Relaxed structures from a DFT study of one Na atom on free-standing monolayer 1H-MoS2 with a vacancy of one Mo and all its six S neighbours

They can include metastable forms and reference structures, such as a clean host or a free molecule. Learned potentials proposed many of the starting structures, and made any amorphous part.

A slab (Mo26NaS48, net moment 1 μB), relaxed in r2SCAN+rVV10:
75
Lattice="14.2758 8.2421 0 -14.2758 8.2421 0 0 0 17" pbc="T T F"
S 2.891 1.668 6.929
S -4.734 4.51 6.915
S -1.572 4.518 6.878
S 1.523 4.523 6.879
S 4.685 4.507 6.918
S 7.878 4.547 6.904
S -9.597 7.298 6.879
S -6.369 7.298 6.914
S -3.184 7.32 6.912
S -0.025 7.346 6.902
S 3.136 7.319 6.913
S 6.32 7.295 6.913
S 9.551 7.298 6.875
S 11.33 9.909 6.925
S -8.029 10.045 6.918
S 7.98 10.044 6.914
S -4.797 10.067 6.913
S -1.586 10.13 6.915
S 1.539 10.129 6.915
S 4.748 10.065 6.912
S 6.35 12.788 6.902
S -3.18 12.863 6.875
S 3.127 12.862 6.878
S -0.029 13.098 6.925
Mo 4.612 2.662 8.448
Mo -1.391 2.759 8.427
Mo 1.343 2.764 8.429
Mo -0.026 5.484 8.447
Mo 9.492 5.479 8.447
Mo -11.209 8.022 8.429
Mo 11.167 8.02 8.421
Mo 9.614 10.906 8.444
Mo -0.023 11.114 8.444
Mo 4.737 13.718 8.447
Mo -1.746 13.902 8.422
Mo 1.694 13.899 8.428
Mo -6.337 5.451 8.46
Mo -3.167 5.46 8.452
Mo 3.118 5.459 8.454
Mo 6.29 5.452 8.462
Mo -7.989 8.211 8.454
Mo -4.783 8.228 8.465
Mo 4.735 8.227 8.465
Mo 7.942 8.21 8.45
Mo -1.602 8.27 8.46
Mo 1.553 8.269 8.46
Mo -6.409 10.962 8.462
Mo -3.194 11.014 8.45
Mo 3.146 11.011 8.452
Mo 6.361 10.961 8.46
S 2.826 1.631 9.976
S -4.723 4.5 9.999
S -1.556 4.495 10.009
S 1.504 4.498 10.011
S 4.676 4.5 10.001
S 7.888 4.553 10.009
S -9.628 7.294 10.011
S -6.379 7.298 10.011
S -3.18 7.309 10.01
S -0.025 7.336 10.008
S 3.132 7.309 10.011
S 6.334 7.299 10.011
S 9.585 7.297 10.007
S 11.393 9.872 9.967
S -8.04 10.04 10.001
S 7.994 10.04 9.997
S -4.787 10.076 10.011
S -1.583 10.144 9.997
S 1.536 10.143 9.999
S 4.741 10.074 10.01
S 6.341 12.793 10.008
S -3.163 12.893 10.007
S 3.115 12.888 10.009
S -0.029 13.171 9.967
Na 14.229 8.214 10.125

A slab (Mo26NaS48, net moment 3 μB), relaxed in r2SCAN+rVV10:
75
Lattice="14.2758 8.2421 0 -14.2758 8.2421 0 0 0 17" pbc="T T F"
S 9.551 7.31 6.335
S -3.172 12.862 6.335
S -2.904 1.698 6.401
S 2.906 1.68 6.423
S -4.712 4.517 6.401
S -1.542 4.523 6.369
S 1.539 4.532 6.365
S 4.698 4.525 6.389
S 7.884 4.555 6.364
S -9.584 7.313 6.366
S -6.351 7.305 6.393
S -3.161 7.322 6.393
S 3.149 7.335 6.393
S 6.33 7.317 6.383
S -0.005 7.355 6.389
S -8.01 10.052 6.389
S -4.776 10.07 6.383
S -1.566 10.141 6.391
S 1.554 10.149 6.401
S 4.759 10.089 6.393
S 7.997 10.062 6.391
S 6.365 12.807 6.389
S 3.144 12.891 6.369
S 0.017 13.124 6.401
Mo 4.648 2.686 7.932
Mo -1.356 2.772 7.924
Mo 1.37 2.791 7.929
Mo -6.318 5.463 7.944
Mo -3.143 5.469 7.941
Mo -0.004 5.497 7.939
Mo 3.139 5.478 7.937
Mo 6.306 5.468 7.928
Mo 9.497 5.486 7.903
Mo -11.176 8.037 7.929
Mo 11.183 8.031 7.868
Mo -7.964 8.226 7.937
Mo -4.761 8.236 7.941
Mo 4.75 8.247 7.941
Mo 7.954 8.225 7.92
Mo -1.583 8.282 7.941
Mo 1.57 8.285 7.944
Mo 9.631 10.91 7.927
Mo -6.389 10.973 7.928
Mo -3.178 11.022 7.92
Mo 3.163 11.032 7.941
Mo 6.379 10.976 7.941
Mo -0.014 11.132 7.927
Mo 4.756 13.736 7.939
Mo -1.732 13.915 7.867
Mo 1.721 13.928 7.924
S 2.9 1.677 9.443
S 11.417 9.874 9.441
S -0.019 13.196 9.441
S -4.705 4.505 9.479
S -1.538 4.506 9.502
S 1.538 4.523 9.506
S 4.706 4.523 9.477
S 7.903 4.565 9.471
S -9.592 7.316 9.506
S -6.354 7.311 9.491
S -3.161 7.322 9.491
S 3.152 7.33 9.491
S 6.349 7.313 9.48
S 9.599 7.299 9.466
S -0.006 7.352 9.495
S 8.008 10.048 9.477
S -8.008 10.059 9.477
S -4.77 10.088 9.48
S 4.758 10.089 9.491
S -1.572 10.157 9.477
S 1.547 10.161 9.479
S 6.362 12.806 9.495
S -3.157 12.909 9.466
S 3.131 12.903 9.502
Na 12.491 7.214 10.665

A slab (Mo26NaS48, net moment 3 μB), relaxed in r2SCAN+rVV10:
75
Lattice="14.2758 8.2421 0 -14.2758 8.2421 0 0 0 17" pbc="T T F"
S -2.917 1.684 6.931
S 2.915 1.684 6.93
S -4.71 4.523 6.918
S -1.549 4.536 6.879
S 1.547 4.536 6.879
S 4.708 4.523 6.918
S -7.902 4.562 6.904
S 7.9 4.562 6.905
S -9.575 7.315 6.879
S -6.345 7.312 6.914
S -3.161 7.334 6.915
S 3.159 7.335 6.915
S 6.343 7.312 6.915
S 9.573 7.315 6.879
S -0.001 7.36 6.905
S -8.005 10.059 6.918
S -4.773 10.081 6.914
S -1.563 10.144 6.918
S 1.561 10.144 6.918
S 4.771 10.081 6.914
S 8.003 10.059 6.918
S -3.155 12.876 6.879
S 3.153 12.876 6.879
S -0.001 13.117 6.93
Mo -4.638 2.678 8.448
Mo 4.637 2.678 8.448
Mo -1.367 2.777 8.429
Mo 1.365 2.776 8.429
Mo -9.516 5.494 8.448
Mo -0.001 5.497 8.449
Mo 9.514 5.494 8.449
Mo -11.189 8.037 8.428
Mo 11.187 8.037 8.429
Mo -0.001 11.129 8.448
Mo -1.723 13.913 8.428
Mo 1.72 13.913 8.428
Mo -6.314 5.467 8.462
Mo -3.143 5.474 8.454
Mo 3.141 5.474 8.454
Mo 6.312 5.467 8.463
Mo -7.965 8.226 8.454
Mo -4.759 8.242 8.467
Mo 4.758 8.242 8.467
Mo 7.963 8.226 8.454
Mo -1.578 8.284 8.463
Mo 1.576 8.283 8.462
Mo -6.386 10.977 8.462
Mo -3.171 11.026 8.454
Mo 3.169 11.026 8.454
Mo 6.384 10.977 8.462
S -2.855 1.648 9.974
S 2.853 1.648 9.974
S -4.701 4.515 10.001
S -1.532 4.51 10.012
S 1.53 4.51 10.012
S 4.699 4.515 10.001
S -7.912 4.568 10.01
S 7.91 4.568 10.01
S -9.606 7.313 10.011
S -6.356 7.314 10.012
S -3.157 7.324 10.012
S -0.001 7.349 10.01
S 3.155 7.324 10.012
S 6.355 7.314 10.012
S 9.603 7.313 10.011
S -8.017 10.055 10.001
S -4.765 10.09 10.012
S 4.763 10.09 10.012
S 8.015 10.055 10.001
S -1.561 10.157 10.001
S 1.559 10.157 10.001
S -3.142 12.904 10.011
S 3.14 12.904 10.011
S -0.001 13.189 9.974
Na -0.002 0 10.121
